Relaxed structures: P2/c InTaO4(11-1) on P21/c TaON(111)

1 cell of InTaO4(11-1) on 1 of TaON(111), with [101] along [1-10]; the film is strained by +2.1% and −4.3% in the plane and +1.3% along its normal. The learned potential PET-MAD placed the film on the substrate, for up to three pairs of terminations. DFT then relaxed up to 6 Å on each side of the interface, with the rest of the substrate held and the rest of the film rigid, and the same atoms of each slab alone.

The interface (12 In, 28 N, 76 O and 40 Ta atoms), relaxed in r2SCAN+rVV10:
156
Lattice="7.0629 0 0 -2.9811 6.5724 0 0 0 50.4" pbc="T T F"
O 5.91 1.252 6.858
N 3.018 1.913 7.059
O -1.968 6.114 7.186
N 1.325 5.186 7.28
Ta 2.74 0.034 7.773
Ta 3.065 6.147 7.808
Ta 4.819 2.42 8.036
Ta 1.749 3.251 8.01
O -0.311 3.184 8.424
N 3.544 4.091 8.351
N 4.56 0.675 8.897
O 1.756 1.409 9.083
O -0.534 5.623 9.519
N 3.713 6.269 9.741
O 1.592 3.898 9.961
N 4.868 2.898 10.132
Ta -0.428 3.874 10.5
Ta 3.491 4.359 10.48
Ta 1.394 0.411 10.787
Ta 5.268 0.871 10.79
N -0.013 1.858 11.134
O 3.285 0.847 11.316
N -1.863 5.051 11.541
O 2.423 5.738 11.799
O 3.019 3.359 12.229
N 0.247 4.057 12.469
O 5.137 1.705 12.735
N 1.363 0.686 12.89
Ta -0.031 2.146 13.236
Ta 3.158 1.655 13.284
Ta 1.988 4.742 13.529
Ta -1.202 5.234 13.48
N 0.593 6.202 13.874
O 3.882 5.183 14.029
N 1.71 2.832 14.295
O -1.063 3.529 14.535
O -0.46 1.133 14.971
N 3.831 1.831 15.21
O -1.323 6.051 15.476
N 1.966 5.033 15.631
Ta 3.761 6.001 16.025
Ta 0.572 6.493 15.977
Ta 2.382 3.008 16.222
Ta 5.572 2.516 16.27
N 4.178 3.976 16.615
O 0.404 2.958 16.771
N 5.294 0.606 17.037
O 2.521 1.304 17.276
O 0.144 5.479 17.712
N -2.629 6.177 17.951
O 2.261 3.826 18.217
N 5.55 2.807 18.372
Ta 4.156 4.267 18.718
Ta 0.282 3.775 18.766
Ta 2.093 0.29 19.011
Ta 5.966 0.782 18.963
N 0.699 1.75 19.356
O 3.988 0.732 19.512
N -1.166 4.952 19.777
O 3.124 5.65 20.017
O 3.737 3.26 20.459
N 0.957 3.959 20.686
O 5.845 1.583 20.951
N 2.078 0.585 21.117
Ta 0.676 2.042 21.445
Ta 3.864 1.558 21.508
Ta -0.493 5.133 21.707
Ta 2.692 4.653 21.755
N 1.297 6.086 22.123
O 4.58 5.098 22.269
N 2.408 2.756 22.512
O -0.399 3.395 22.706
O 0.256 1.021 23.174
N 4.522 1.731 23.421
O -0.616 5.902 23.71
N 2.698 4.96 23.894
Ta 1.29 6.414 24.235
Ta -2.594 5.916 24.253
Ta 3.1 2.935 24.431
Ta -0.755 2.461 24.475
N 4.894 3.838 24.884
O 1.055 2.916 24.969
N 6.043 0.611 25.264
O 3.094 1.19 25.39
O 0.84 5.525 26.029
O -1.915 5.929 26.158
O 3.081 3.574 26.493
O -0.867 2.949 26.845
In 1.107 3.709 27.11
Ta 4.745 4.241 27.116
Ta 2.78 0.312 27.153
In 6.407 0.857 27.387
O 1.398 1.538 27.508
O 4.315 0.963 27.965
O 3.525 5.529 28.178
O -0.669 5.313 28.253
O 4.402 3.489 29.039
O 1.537 3.72 29.162
O -0.389 1.559 29.501
In 4.596 1.651 30.048
Ta 3.194 4.845 30.028
O 2.501 1.088 30.097
O 1.78 6.078 30.328
Ta 1.073 2.297 30.409
In -0.317 5.547 30.393
O -2.424 5.621 30.939
O -0.231 3.662 31.255
O 2.646 3.518 31.373
O 4.907 1.755 32.127
O 0.671 1.618 32.263
O -0.063 6.246 32.55
Ta -0.637 2.989 33.091
In -2.163 6.297 33.094
O 2.783 5.843 33.206
O 4.995 4.19 33.375
Ta 4.332 0.471 33.487
In 2.877 3.737 33.482
O 0.778 3.786 34.03
O 3.029 1.846 34.316
O 5.855 1.703 34.45
O -1.927 6.513 35.204
O 0.9 6.376 35.34
O 3.147 4.431 35.627
Ta 2.573 1.175 36.168
In 1.046 4.483 36.172
O -1.071 4.029 36.283
O 1.142 2.375 36.452
In 6.086 1.923 36.559
Ta 4.561 5.229 36.564
O 3.987 1.972 37.107
O 6.239 0.031 37.393
O -0.979 6.461 37.527
O 1.282 4.698 38.281
O 4.109 4.562 38.417
O -0.705 2.608 38.689
In 4.237 2.645 39.165
Ta 2.786 5.895 39.242
O 2.126 2.194 39.36
O 4.364 0.552 39.56
In 2.251 0.093 39.667
Ta 0.689 3.412 39.651
O 0.134 0.124 40.173
O -0.56 4.778 40.491
O 2.255 4.632 40.614
O 4.513 2.916 41.214
O 0.301 2.729 41.493
O 2.499 0.778 41.855
In 0.349 0.793 42.223
Ta -0.947 4.147 42.438
Ta 3.982 1.788 42.587
O 5.361 0.342 42.714
In 2.464 4.791 42.754
O 4.6 5.339 42.782
O 0.465 4.86 43.331
O 5.567 2.754 43.534
O 2.864 2.91 43.555

The strained slab of P2/c InTaO4(11-1) alone (12 In, 48 O and 12 Ta atoms), relaxed in r2SCAN+rVV10:
72
Lattice="7.0629 0 0 -2.9811 6.5724 0 0 0 30.72" pbc="T T F"
O 1.032 5.335 6.627
O -1.674 5.484 6.646
O 3.421 3.374 6.853
O -0.721 2.909 7.403
In 1.418 3.453 7.432
O 1.504 1.328 7.478
Ta -0.099 6.452 7.589
Ta 4.83 4.094 7.746
In 6.515 0.88 7.965
O 4.366 0.887 8.338
O 3.58 5.508 8.687
O -0.619 5.321 8.964
O 1.632 3.607 9.573
O 4.458 3.463 9.693
O -0.326 1.538 10.01
In 4.616 1.568 10.516
Ta 3.2 4.826 10.533
O 2.501 1.109 10.619
O 1.763 6.039 10.832
Ta 1.102 2.342 10.948
In -0.349 5.59 11.018
O -2.47 5.633 11.492
O -0.229 3.674 11.781
O 2.614 3.533 11.904
O 4.875 1.77 12.658
O 0.639 1.633 12.794
O -0.095 6.261 13.081
Ta -0.668 3.004 13.622
In -2.195 6.312 13.626
O 2.751 5.858 13.737
O 4.964 4.205 13.906
Ta 4.3 0.486 14.018
In 2.845 3.752 14.013
O 0.746 3.801 14.561
O 2.998 1.861 14.847
O 5.824 1.718 14.981
O -1.959 6.527 15.735
O 0.868 6.391 15.872
O 3.115 4.446 16.158
Ta 2.541 1.19 16.699
In 1.015 4.497 16.703
O -1.102 4.044 16.814
O 1.111 2.39 16.983
In 6.055 1.938 17.09
Ta 4.529 5.244 17.095
O 3.956 1.986 17.638
O 6.207 0.046 17.924
O -1.011 6.476 18.058
O 1.251 4.713 18.812
O 4.078 4.577 18.948
O -0.737 2.623 19.22
In 4.206 2.659 19.696
Ta 2.754 5.91 19.773
O 2.095 2.209 19.891
O 4.332 0.567 20.091
In 2.219 0.108 20.198
Ta 0.658 3.426 20.182
O 0.102 0.139 20.704
O -0.592 4.793 21.022
O 2.224 4.647 21.145
O 4.481 2.931 21.745
O 0.269 2.744 22.025
O 2.468 0.792 22.386
In 0.318 0.808 22.754
Ta -0.979 4.162 22.97
Ta 3.951 1.803 23.118
O 5.329 0.357 23.245
In 2.432 4.805 23.285
O 4.569 5.353 23.313
O 0.433 4.875 23.863
O 5.536 2.768 24.065
O 2.833 2.925 24.086
